Relaxed structures: Cmmm Ta5B6(111) on P63/mmc SrCuAs(10-10)

2 cells of Ta5B6(111) on 3 of SrCuAs(10-10), with [10-1] along [1-21-3]; the film is strained by +4.9% and +0.1% in the plane and −0.6% along its normal. The learned potential PET-MAD placed the film on the substrate, for up to three pairs of terminations. DFT then relaxed up to 6 Å on each side of the interface, with the rest of the substrate held and the rest of the film rigid, and the same atoms of each slab alone.

The interface (36 As, 72 B, 36 Cu, 36 Sr and 60 Ta atoms), relaxed in r2SCAN+rVV10:
240
Lattice="4.242 8.5123 0 -8.484 8.5123 0 0 0 50.4" pbc="T T F"
Cu -6.363 6.383 7.022
Cu -2.121 6.383 7.022
Cu 2.121 6.383 7.022
As -4.242 6.378 7.857
As 0 6.378 7.857
As -4.242 14.89 7.857
Sr -2.12 4.232 9.125
Sr -6.36 8.537 9.127
Sr -2.118 8.537 9.127
Sr 2.124 8.537 9.127
Sr -6.362 12.745 9.125
Sr -2.12 12.745 9.125
As 0.001 2.127 10.251
Cu -4.245 6.385 10.295
Cu -0.002 6.385 10.295
As -4.24 10.64 10.251
As 0.001 10.64 10.251
Cu -4.245 14.897 10.295
Cu -2.12 2.131 11.518
As -2.123 6.383 11.507
As 2.119 6.383 11.507
Cu -6.362 10.643 11.518
Cu -2.12 10.643 11.518
As -2.123 14.896 11.507
Sr 0 0 12.737
Sr -4.242 4.256 12.737
Sr 0 4.256 12.737
Sr -4.242 8.512 12.737
Sr 0 8.512 12.737
Sr -4.242 12.768 12.737
As -2.121 2.128 13.961
Cu -6.363 6.384 13.961
Cu -2.121 6.384 13.961
Cu 2.121 6.384 13.961
As -6.363 10.64 13.961
As -2.121 10.64 13.961
Cu 0 2.128 15.186
As -4.242 6.384 15.186
As 0 6.384 15.186
Cu -4.242 10.64 15.186
Cu 0 10.64 15.186
As -4.242 14.897 15.186
Sr -2.121 4.256 16.41
Sr 2.121 4.256 16.41
Sr -6.363 8.512 16.41
Sr -2.121 8.512 16.41
Sr 2.121 8.512 16.41
Sr -2.121 12.768 16.41
As 0 2.128 17.635
Cu -4.242 6.384 17.635
Cu 0 6.384 17.635
As -4.242 10.64 17.635
As 0 10.64 17.635
Cu -4.242 14.897 17.635
Cu -2.121 2.128 18.859
As -6.363 6.384 18.859
As -2.121 6.384 18.859
As 2.121 6.384 18.859
Cu -6.363 10.64 18.859
Cu -2.121 10.64 18.859
Sr 0 0 20.084
Sr -4.242 4.256 20.084
Sr 0 4.256 20.084
Sr -4.242 8.512 20.084
Sr 0 8.512 20.084
Sr -4.242 12.768 20.084
As -2.121 2.128 21.308
Cu -6.363 6.384 21.308
Cu -2.121 6.384 21.308
Cu 2.121 6.384 21.308
As -6.363 10.64 21.308
As -2.121 10.64 21.308
Cu 0 2.128 22.533
As -4.242 6.384 22.533
As 0 6.384 22.533
Cu -4.242 10.64 22.533
Cu 0 10.64 22.533
As -4.242 14.897 22.533
Sr -6.327 12.789 23.743
Sr -2.16 4.286 23.759
Sr -6.342 8.464 23.789
Sr -2.139 8.511 23.812
Sr 2.126 8.494 23.763
Sr -2.12 12.771 23.813
As 0.028 2.115 24.884
Cu -4.263 6.359 25.021
Cu -0.01 6.515 24.958
As -4.209 10.634 24.974
As -0.051 10.655 24.968
Cu -4.207 14.881 24.992
Cu 2.121 10.565 25.937
Cu -6.329 10.637 26.018
As -2.179 6.415 26.229
As 2.163 6.416 26.158
Cu -2.132 10.633 26.269
As -2.104 14.817 26.256
Sr 0.038 4.445 27.014
Sr -4.17 16.909 27.514
Sr -4.328 8.38 27.651
Sr 0.03 12.67 27.728
Sr -4.289 12.901 27.662
Sr -0.061 8.158 27.933
As 1.953 10.295 28.197
As -6.397 10.637 28.307
As -2.322 10.47 28.689
Cu -0.319 2.706 28.906
Cu -4.464 10.877 30.036
Cu -1.717 11.854 30.382
B 1.126 7.598 30.515
B -1.029 3.506 30.601
Ta 0.645 5.231 30.645
Ta 2.693 9.497 30.57
Ta 3.265 6.586 30.785
B -7.883 8.363 30.808
Ta -7.246 10.809 30.766
B -5.644 12.726 30.804
B -0.468 7.206 31.173
B 0.158 12.298 31.328
B -2.562 2.95 31.404
B -1.965 8 31.371
Ta -2.188 5.499 31.506
Ta -0.128 9.682 31.463
B -3.107 15.421 31.825
B -3.524 7.546 31.99
B -5.239 11.175 31.959
Ta -5.711 8.711 32.073
Ta -3.602 13.019 32.068
Ta -5.129 5.708 32.217
Ta -2.999 9.924 32.198
B -1.313 11.774 32.331
B 1.95 10.033 32.717
Ta -0.577 3.298 32.824
B -0.132 5.754 32.754
Ta 1.538 7.569 32.809
Ta -0.056 0.366 32.975
Ta 2.068 4.605 32.97
B -6.806 10.648 33.039
B -4.724 14.925 33.041
B -3.212 6.078 33.544
B -1.092 10.344 33.529
Ta -3.478 3.549 33.634
B -1.616 5.27 33.72
Ta -1.359 7.771 33.659
B 0.492 9.521 33.709
B -6.482 9.217 34.23
B -4.353 13.482 34.23
Ta -4.772 11.007 34.283
Ta -2.668 15.268 34.276
B -4.668 5.594 34.522
Ta -4.235 8.03 34.453
B -2.552 9.83 34.525
Ta -2.121 12.3 34.47
B -1.363 3.845 34.968
Ta 0.33 5.648 35.036
B 0.748 8.117 34.96
Ta 2.444 9.904 35.029
Ta 0.872 2.681 35.2
Ta 2.98 6.934 35.194
B -8.021 8.731 35.263
B -5.904 12.984 35.262
B -2.297 8.428 35.78
B -0.178 12.68 35.786
Ta -2.566 5.873 35.875
Ta -0.441 10.146 35.872
B -2.823 3.36 35.956
B -0.702 7.616 35.956
B -5.574 11.568 36.486
B -3.453 15.824 36.486
Ta -5.984 9.098 36.557
Ta -3.863 13.354 36.557
Ta -5.45 6.097 36.728
Ta -3.329 10.353 36.728
B -3.751 7.895 36.801
B -1.63 12.151 36.801
B -0.451 6.213 37.179
B 1.67 10.469 37.179
Ta -0.874 3.752 37.252
Ta 1.247 8.008 37.252
Ta -0.339 0.753 37.423
Ta 1.782 5.009 37.423
B -7.11 11.051 37.494
B -4.989 15.307 37.494
B -3.5 6.488 38.024
B -1.379 10.744 38.024
Ta -3.77 3.962 38.113
Ta -1.649 8.218 38.113
B -1.918 5.687 38.2
B 0.203 9.944 38.2
B -6.799 9.629 38.707
B -4.678 13.885 38.707
Ta -5.085 11.419 38.781
Ta -2.963 15.675 38.781
Ta -4.539 8.444 38.949
Ta -2.418 12.7 38.949
B -4.958 5.98 39.024
B -2.837 10.237 39.024
B -1.673 4.268 39.44
B 0.448 8.524 39.44
Ta 0.023 6.057 39.522
Ta 2.144 10.313 39.522
B 0.143 0.617 39.739
Ta 0.562 3.075 39.68
B 2.264 4.873 39.739
Ta 2.683 7.331 39.68
Ta -2.866 6.31 40.335
B -2.591 8.823 40.253
Ta -0.745 10.566 40.335
B -0.469 13.079 40.253
B -3.135 3.733 40.442
B -1.014 7.989 40.442
B -5.877 11.934 40.943
B -3.756 16.191 40.943
Ta -6.282 9.463 40.981
Ta -4.161 13.719 40.981
Ta -5.77 6.522 41.154
B -4.082 8.32 41.246
Ta -3.649 10.778 41.154
B -1.961 12.577 41.246
Ta -1.209 4.131 41.72
Ta 0.912 8.388 41.72
Ta -0.614 1.1 41.893
Ta 1.507 5.356 41.893
B -0.733 6.571 41.875
B 1.387 10.827 41.875
B 0.987 2.927 42.137
B 3.108 7.183 42.137
Ta -4.132 4.39 42.485
Ta -2.011 8.646 42.485
B -2.269 6.025 42.599
B -0.148 10.281 42.599
B -3.773 6.85 42.75
B -1.652 11.106 42.75
B -6.99 9.94 43.137
B -4.87 14.197 43.137
Ta -5.38 11.766 43.179
Ta -3.26 16.022 43.179
Ta -4.865 8.83 43.345
Ta -2.744 13.086 43.345
B -5.375 6.42 43.442
B -3.254 10.676 43.442

The strained slab of Cmmm Ta5B6(111) alone (72 B and 60 Ta atoms), relaxed in r2SCAN+rVV10:
132
Lattice="4.242 8.5123 0 -8.484 8.5123 0 0 0 25.92" pbc="T T F"
B -0.964 3.372 6.475
B 1.156 7.628 6.475
Ta 0.634 5.235 6.625
Ta 2.754 9.491 6.625
Ta 1.137 2.297 6.764
Ta 3.258 6.553 6.764
B -7.841 8.407 6.787
B -5.72 12.663 6.787
B -2.589 2.966 7.149
B -0.468 7.222 7.148
B -1.961 8.05 7.336
B 0.16 12.307 7.336
Ta -2.203 5.438 7.469
Ta -0.082 9.694 7.469
B -5.214 11.151 7.788
B -3.093 15.407 7.788
B -3.511 7.544 8.014
B -1.39 11.8 8.014
Ta -5.734 8.718 8.052
Ta -3.613 12.974 8.052
Ta -5.122 5.689 8.215
Ta -3.001 9.945 8.215
B -0.147 5.745 8.717
B 1.973 10.001 8.717
Ta -0.587 3.3 8.786
Ta 1.534 7.556 8.786
Ta -0.064 0.339 8.959
Ta 2.057 4.595 8.959
B -6.844 10.645 9.003
B -4.723 14.901 9.003
B -3.214 6.077 9.496
B -1.093 10.333 9.496
Ta -3.493 3.51 9.624
Ta -1.372 7.766 9.624
B -1.631 5.257 9.688
B 0.489 9.513 9.688
B -6.489 9.211 10.204
B -4.368 13.468 10.204
Ta -4.79 10.992 10.251
Ta -2.669 15.248 10.251
Ta -4.237 8.024 10.425
Ta -2.116 12.28 10.425
B -4.667 5.575 10.5
B -2.546 9.831 10.5
B -1.377 3.837 10.936
B 0.744 8.094 10.936
Ta 0.317 5.636 11.008
Ta 2.438 9.892 11.008
Ta 0.853 2.662 11.171
Ta 2.974 6.918 11.171
B -8.03 8.711 11.24
B -5.909 12.968 11.24
Ta -2.57 5.868 11.849
B -2.302 8.408 11.754
Ta -0.449 10.124 11.849
B -0.181 12.664 11.754
B -2.83 3.344 11.928
B -0.709 7.601 11.928
Ta -5.991 9.082 12.528
B -5.582 11.552 12.457
Ta -3.87 13.338 12.528
B -3.461 15.808 12.457
Ta -5.457 6.081 12.699
Ta -3.336 10.337 12.699
B -3.758 7.879 12.773
B -1.638 12.135 12.773
Ta -0.881 3.736 13.224
B -0.458 6.197 13.15
Ta 1.24 7.992 13.224
B 1.663 10.453 13.15
Ta -0.346 0.737 13.395
Ta 1.775 4.993 13.395
B -7.117 11.035 13.466
B -4.997 15.291 13.466
B -3.507 6.472 13.995
B -1.386 10.728 13.995
Ta -3.777 3.946 14.084
Ta -1.656 8.202 14.084
B -1.925 5.671 14.172
B 0.196 9.928 14.172
B -6.806 9.613 14.679
B -4.685 13.869 14.679
Ta -5.092 11.403 14.752
Ta -2.971 15.659 14.752
Ta -4.546 8.428 14.92
Ta -2.425 12.684 14.92
B -4.965 5.965 14.995
B -2.844 10.221 14.995
B -1.681 4.252 15.411
B 0.44 8.508 15.411
Ta 0.016 6.041 15.493
Ta 2.137 10.297 15.493
B 0.136 0.601 15.71
Ta 0.555 3.059 15.652
B 2.257 4.857 15.71
Ta 2.676 7.315 15.652
B -2.598 8.807 16.224
B -0.477 13.063 16.224
Ta -2.873 6.294 16.306
Ta -0.752 10.55 16.306
B -3.142 3.717 16.413
B -1.021 7.973 16.413
B -5.884 11.918 16.914
B -3.763 16.174 16.914
Ta -6.289 9.447 16.953
Ta -4.168 13.703 16.953
Ta -5.777 6.506 17.125
Ta -3.656 10.762 17.125
B -4.089 8.304 17.217
B -1.968 12.561 17.217
Ta -1.216 4.115 17.691
Ta 0.905 8.372 17.691
B -0.741 6.554 17.846
B 1.38 10.811 17.846
Ta -0.621 1.084 17.864
Ta 1.5 5.34 17.864
B 0.98 2.911 18.108
B 3.101 7.167 18.108
Ta -4.139 4.374 18.456
Ta -2.018 8.63 18.456
B -2.276 6.009 18.57
B -0.156 10.265 18.57
B -3.78 6.834 18.721
B -1.659 11.09 18.721
B -6.997 9.924 19.108
B -4.877 14.181 19.108
Ta -5.388 11.75 19.151
Ta -3.267 16.006 19.151
Ta -4.872 8.814 19.316
Ta -2.751 13.07 19.316
B -5.382 6.404 19.413
B -3.261 10.66 19.413
